Relaxed structures: Rb2AgAuH6

In Rb2AgAuH6, one Au atom in 4 was replaced by Ge, Pt or Pb. All runs used one cell of 40 atoms, in which the atoms and the lattice relaxed.

Ge substituting for Au in Rb2AgAuH6 (I4/mmm), 1 in 4, relaxed in r2SCAN:
40
Lattice="5.8765 -5.8761 -0.0003 5.8765 5.8761 -0.0003 -0.0005 5.8761 9.0871" pbc="T T T"
Au 8.825 -2.925 0.001
H 10.018 1.726 0.018
H 1.758 1.761 0.016
Au 8.825 2.921 0.001
H 4.141 4.145 0.018
H 7.634 4.111 0.016
H 5.878 -0.002 1.559
Rb 3.009 -0.002 2.249
Rb 5.883 -2.87 2.256
Rb 8.744 -0.002 2.264
Rb 5.883 2.865 2.256
H 5.872 5.874 2.74
H 2.943 2.938 2.824
H 8.819 2.934 2.824
Ge 5.874 5.874 4.327
Ag 2.945 2.938 4.53
Ag 8.821 2.933 4.53
H 4.711 -1.17 4.562
H 7.046 -1.17 4.568
Au 5.878 -0.002 4.616
H 4.711 1.165 4.562
H 7.046 1.165 4.568
H 4.716 4.715 4.595
H 7.033 4.716 4.593
H 4.716 7.033 4.595
H 7.033 7.032 4.593
H 2.944 2.935 6.235
H 8.82 2.936 6.235
Rb 5.881 2.955 6.772
Rb 2.954 5.874 6.785
Rb 8.79 5.874 6.76
Rb 5.881 8.792 6.772
H 5.877 -0.002 6.968
H 5.876 5.874 7.225
Ag 5.832 -0.002 8.768
Ag 5.882 5.874 8.944
H 4.119 4.093 9.076
H 7.651 4.122 9.074
H 7.651 7.626 9.074
H 4.119 7.654 9.076

Ge substituting for Au in Rb2AgAuH6 (I4/mmm), 1 in 4, relaxed in PBEsol:
40
Lattice="5.7178 -5.7154 -0.0004 5.7178 5.7154 -0.0004 -0.0006 5.7154 8.9281" pbc="T T T"
H 1.654 -1.655 -0.001
H 9.79 1.644 0
H 1.654 1.65 -0.001
H 4.072 4.067 0
H 5.721 -0.002 1.582
Rb 5.721 -2.807 2.22
Rb 2.914 -0.002 2.22
Rb 8.526 -0.002 2.221
Rb 5.721 2.802 2.22
H 2.861 2.856 2.747
H 8.579 2.855 2.747
H 5.72 5.713 2.674
Ge 5.719 5.713 4.287
H 4.538 -1.185 4.494
H 6.903 -1.185 4.495
H 4.538 1.18 4.494
H 6.903 1.18 4.495
Ag 2.862 2.856 4.456
Ag 8.58 2.855 4.456
H 4.53 4.524 4.517
H 6.908 4.524 4.518
H 4.53 6.902 4.517
H 6.908 6.902 4.518
Au 5.72 -0.002 4.563
H 2.862 2.855 6.165
H 8.58 2.856 6.164
Rb 8.545 5.713 6.647
Rb 5.72 2.887 6.65
Rb 2.891 5.713 6.655
Rb 5.72 8.539 6.65
H 5.72 -0.002 6.79
H 5.718 5.713 7.084
Ag 5.712 -0.002 8.609
Ag 5.72 5.713 8.809
Au 2.862 2.853 8.917
Au 8.58 2.858 8.917
H 4.049 4.04 8.908
H 7.393 4.045 8.907
H 4.049 7.386 8.908
H 7.393 7.381 8.907

Pt substituting for Au in Rb2AgAuH6 (I4/mmm), 1 in 4, relaxed in r2SCAN:
{"group": "I4/mmm", "cell": {"a": 8.242, "c": 18.209}, "sites": [["Ag", "4c", 0, 0.5, 0], ["Ag", "4e", 0, 0, 0.2521], ["Au", "2b", 0, 0, 0.5], ["Au", "4d", 0, 0.5, 0.25], ["H", "4e", 0, 0, 0.1583], ["H", "4e", 0, 0, 0.3458], ["H", "8g", 0, 0.5, 0.0936], ["H", "8i", 0, 0.2021, 0], ["H", "8j", 0, 0.2011, 0.5], ["H", "16n", 0, 0.2989, 0.2502], ["Pt", "2a", 0, 0, 0], ["Rb", "16m", 0.2455, 0.2455, 0.1223]]}

Pt substituting for Au in Rb2AgAuH6 (I4/mmm), 1 in 4, relaxed in PBEsol:
{"group": "I4/mmm", "cell": {"a": 8.04, "c": 17.87}, "sites": [["Ag", "4c", 0, 0.5, 0], ["Ag", "4e", 0, 0, 0.2525], ["Au", "2b", 0, 0, 0.5], ["Au", "4d", 0, 0.5, 0.25], ["H", "4e", 0, 0, 0.1568], ["H", "4e", 0, 0, 0.3482], ["H", "8g", 0, 0.5, 0.0955], ["H", "8i", 0, 0.2088, 0], ["H", "8j", 0, 0.209, 0.5], ["H", "16n", 0, 0.2909, 0.2503], ["Pt", "2a", 0, 0, 0], ["Rb", "16m", 0.2455, 0.2455, 0.1226]]}

Pt substituting for Au in Rb2AgAuH6 (I4/mmm), 1 in 4, relaxed in HSE06:
{"group": "I4/mmm", "cell": {"a": 8.349, "c": 18.649}, "sites": [["Ag", "4c", 0, 0.5, 0], ["Ag", "4e", 0, 0, 0.2551], ["Au", "2b", 0, 0, 0.5], ["Au", "4d", 0, 0.5, 0.25], ["H", "4e", 0, 0, 0.1637], ["H", "4e", 0, 0, 0.3468], ["H", "8g", 0, 0.5, 0.0916], ["H", "8i", 0, 0.1994, 0], ["H", "8j", 0, 0.1973, 0.5], ["H", "16n", 0, 0.3027, 0.2502], ["Pt", "2a", 0, 0, 0], ["Rb", "16m", 0.2436, 0.2436, 0.1218]]}

Pb substituting for Au in Rb2AgAuH6 (I4/mmm), 1 in 4, relaxed in r2SCAN:
{"group": "I4/mmm", "cell": {"a": 8.512, "c": 17.525}, "sites": [["Ag", "4c", 0, 0.5, 0], ["Ag", "4e", 0, 0, 0.2387], ["Au", "2b", 0, 0, 0.5], ["Au", "4d", 0, 0.5, 0.25], ["H", "4e", 0, 0, 0.1391], ["H", "4e", 0, 0, 0.3363], ["H", "8g", 0, 0.5, 0.0982], ["H", "8i", 0, 0.2789, 0], ["H", "8j", 0, 0.1933, 0.5], ["H", "16n", 0, 0.3059, 0.2493], ["Pb", "2a", 0, 0, 0], ["Rb", "16m", 0.2446, 0.2446, 0.375]]}

Pb substituting for Au in Rb2AgAuH6 (I4/mmm), 1 in 4, relaxed in PBEsol:
{"group": "I4/mmm", "cell": {"a": 8.387, "c": 17.068}, "sites": [["Ag", "4c", 0, 0.5, 0], ["Ag", "4e", 0, 0, 0.2425], ["Au", "2b", 0, 0, 0.5], ["Au", "4d", 0, 0.5, 0.25], ["H", "4e", 0, 0, 0.1402], ["H", "4e", 0, 0, 0.3429], ["H", "8g", 0, 0.5, 0.101], ["H", "8i", 0, 0.2806, 0], ["H", "8j", 0, 0.1981, 0.5], ["H", "16n", 0, 0.3008, 0.2493], ["Pb", "2a", 0, 0, 0], ["Rb", "16m", 0.2453, 0.2453, 0.3745]]}
